Relaxed structures: P6/mmm AlB2(0001) on Fm-3m Pb(111)

4 cells of AlB2(0001) on 3 of Pb(111), with [2-1-10] along [1-21]; the film is strained by +1.7% and +1.7% in the plane and +0.1% along its normal. The learned potential PET-MAD placed the film on the substrate, for up to three pairs of terminations. DFT then relaxed up to 6 Å on each side of the interface, with the rest of the substrate held and the rest of the film rigid, and the same atoms of each slab alone.

The interface (16 Al, 32 B and 15 Pb atoms), relaxed in r2SCAN+rVV10:
63
Lattice="0 6.0779 0 -5.2636 -3.0389 0 0 0 40.32" pbc="T T F"
Pb -5.252 -1.01 7.445
Pb -3.497 2.028 7.445
Pb -1.743 5.067 7.445
Pb -5.262 -3.037 10.2
Pb -3.508 0.002 10.2
Pb -1.753 3.041 10.2
Pb -3.509 -2.026 13.124
Pb -1.754 1.013 13.124
Pb 0 4.052 13.124
Pb -1.807 -1.002 15.876
Pb -3.552 2.038 15.89
Pb -0.039 2.059 15.914
Pb -3.48 -0.019 18.946
Pb -1.714 2.946 19.042
Pb -0.045 -0.001 19.061
B -3.053 -0.775 21.459
B -3.932 0.748 21.462
B -0.421 0.745 21.491
B -3.055 2.267 21.462
B -1.3 2.266 21.485
B -3.929 3.782 21.459
B -0.423 3.789 21.459
B -1.296 5.302 21.463
Al -4.796 -0.767 22.912
Al -2.189 0.739 22.915
Al -4.813 2.273 22.925
Al -2.17 3.775 22.922
B -3.052 -0.777 24.634
B -3.927 0.737 24.636
B -0.42 0.741 24.636
B -3.047 2.26 24.63
B -1.296 2.257 24.636
B -3.931 3.777 24.63
B -0.417 3.779 24.629
B -1.298 5.298 24.63
Al -4.807 -0.781 26.24
Al -2.175 0.738 26.24
Al -4.807 2.258 26.24
Al -2.175 3.777 26.24
B -3.053 -0.781 27.877
B -3.928 0.738 27.877
B -0.421 0.739 27.877
B -3.053 2.258 27.877
B -1.296 2.257 27.877
B -3.928 3.777 27.877
B -0.421 3.778 27.877
B -1.296 5.296 27.877
Al -4.809 -0.779 29.5
Al -2.178 0.74 29.5
Al -4.809 2.26 29.5
Al -2.178 3.779 29.5
B -3.047 -0.781 31.098
B -3.924 0.738 31.098
B -0.416 0.738 31.098
B -3.047 2.258 31.098
B -1.292 2.257 31.098
B -3.924 3.777 31.098
B -0.416 3.777 31.098
B -1.292 5.296 31.098
Al -4.799 -0.778 32.848
Al -2.167 0.742 32.848
Al -4.799 2.261 32.848
Al -2.167 3.781 32.848

The strained slab of P6/mmm AlB2(0001) alone (16 Al and 32 B atoms), relaxed in r2SCAN+rVV10:
48
Lattice="0 6.0779 0 -5.2636 -3.0389 0 0 0 25.6" pbc="T T F"
B -4.019 -2.267 7.119
B -3.156 -0.772 7.119
B -1.388 -0.747 7.119
B -0.524 0.748 7.119
B -4.019 0.772 7.119
B -3.156 2.267 7.119
B -1.387 2.292 7.119
B -0.524 3.787 7.119
Al -4.898 -0.761 8.536
Al -2.267 0.759 8.536
Al -4.898 2.278 8.536
Al -2.267 3.798 8.536
B -3.069 -0.781 10.326
B -3.946 0.74 10.326
B -0.438 0.738 10.326
B -3.069 2.258 10.326
B -1.314 2.259 10.326
B -3.946 3.779 10.326
B -0.438 3.777 10.326
B -1.314 5.298 10.326
Al -4.82 -0.781 11.92
Al -2.188 0.739 11.92
Al -4.82 2.258 11.92
Al -2.188 3.777 11.92
B -3.066 -0.78 13.557
B -3.941 0.738 13.557
B -0.434 0.739 13.557
B -3.066 2.259 13.557
B -1.31 2.257 13.557
B -3.941 3.777 13.557
B -0.434 3.778 13.557
B -1.31 5.297 13.557
Al -4.823 -0.779 15.18
Al -2.191 0.741 15.18
Al -4.823 2.26 15.18
Al -2.191 3.78 15.18
B -3.061 -0.781 16.778
B -3.937 0.738 16.778
B -0.429 0.739 16.778
B -3.061 2.258 16.778
B -1.305 2.258 16.778
B -3.937 3.777 16.778
B -0.429 3.778 16.778
B -1.305 5.296 16.778
Al -4.812 -0.777 18.528
Al -2.18 0.742 18.528
Al -4.812 2.262 18.528
Al -2.18 3.781 18.528

The interface (16 Al, 32 B and 15 Pb atoms), relaxed in r2SCAN+rVV10:
63
Lattice="0 6.0779 0 -5.2636 -3.0389 0 0 0 38.4" pbc="T T F"
Pb -5.252 -1.01 6.513
Pb -3.497 2.028 6.513
Pb -1.743 5.067 6.513
Pb -5.262 -3.037 9.269
Pb -3.508 0.002 9.269
Pb -1.753 3.041 9.269
Pb -3.509 -2.026 12.193
Pb -1.754 1.013 12.193
Pb 0 4.052 12.193
Pb -1.831 -0.963 14.941
Pb -3.566 2.061 14.942
Pb -0.081 2.072 14.938
Pb -5.175 3.035 17.82
Pb -3.425 0.019 18.101
Pb -1.683 3.032 18.101
Al -5.187 0.023 20.612
Al -2.563 1.541 20.625
Al -2.556 4.575 20.612
Al -5.195 3.065 20.664
B -4.314 -1.49 22.281
B -3.438 0.027 22.326
B -1.69 0.024 22.289
B -4.315 1.539 22.288
B -0.809 1.55 22.288
B -3.434 3.065 22.288
B -1.685 3.062 22.327
B -0.809 4.579 22.281
Al -5.196 0.027 23.927
Al -2.565 1.547 23.931
Al -5.195 3.066 23.924
Al -2.564 4.585 23.927
B -4.32 -1.491 25.575
B -3.445 0.03 25.575
B -1.689 0.029 25.575
B -4.32 1.548 25.575
B -0.813 1.549 25.575
B -3.445 3.068 25.575
B -1.689 3.067 25.575
B -0.813 4.588 25.575
Al -5.199 0.029 27.208
Al -2.567 1.548 27.208
Al -5.199 3.068 27.208
Al -2.567 4.587 27.208
B -4.312 -1.492 28.809
B -3.436 0.028 28.809
B -1.68 0.027 28.809
B -4.312 1.547 28.809
B -0.805 1.547 28.809
B -3.436 3.067 28.809
B -1.68 3.066 28.809
B -0.805 4.586 28.809
Al -5.19 0.037 30.56
Al -2.558 1.556 30.56
Al -5.19 3.076 30.56
Al -2.558 4.595 30.56
B -4.311 -1.482 32.053
B -3.433 0.038 32.054
B -1.679 0.038 32.053
B -4.311 1.557 32.053
B -0.801 1.557 32.054
B -3.433 3.077 32.054
B -1.679 3.077 32.053
B -0.801 4.596 32.054

The strained slab of P6/mmm AlB2(0001) alone (16 Al and 32 B atoms), relaxed in r2SCAN+rVV10:
48
Lattice="0 6.0779 0 -5.2636 -3.0389 0 0 0 25.6" pbc="T T F"
Al -5.191 0.027 7.008
Al -2.559 1.546 7.008
Al -5.191 3.066 7.008
Al -2.559 4.585 7.008
B -4.316 -1.494 8.786
B -3.439 0.025 8.786
B -1.684 0.026 8.786
B -4.316 1.545 8.786
B -0.807 1.544 8.786
B -3.439 3.064 8.786
B -1.684 3.065 8.786
B -0.807 4.583 8.786
Al -5.196 0.026 10.38
Al -2.564 1.546 10.38
Al -5.196 3.065 10.38
Al -2.564 4.585 10.38
B -4.319 -1.494 12.047
B -3.444 0.027 12.047
B -1.687 0.026 12.047
B -4.319 1.545 12.047
B -0.812 1.546 12.047
B -3.444 3.065 12.047
B -1.687 3.065 12.047
B -0.812 4.585 12.047
Al -5.198 0.026 13.681
Al -2.566 1.545 13.681
Al -5.198 3.065 13.681
Al -2.566 4.584 13.681
B -4.311 -1.495 15.282
B -3.435 0.025 15.282
B -1.679 0.024 15.282
B -4.311 1.544 15.282
B -0.803 1.544 15.282
B -3.435 3.064 15.282
B -1.679 3.063 15.282
B -0.803 4.583 15.282
Al -5.188 0.034 17.033
Al -2.557 1.553 17.033
Al -5.188 3.073 17.033
Al -2.557 4.592 17.033
B -4.31 -1.485 18.526
B -3.432 0.035 18.527
B -1.678 0.035 18.526
B -4.31 1.554 18.526
B -0.8 1.554 18.527
B -3.432 3.074 18.527
B -1.678 3.074 18.526
B -0.8 4.593 18.527
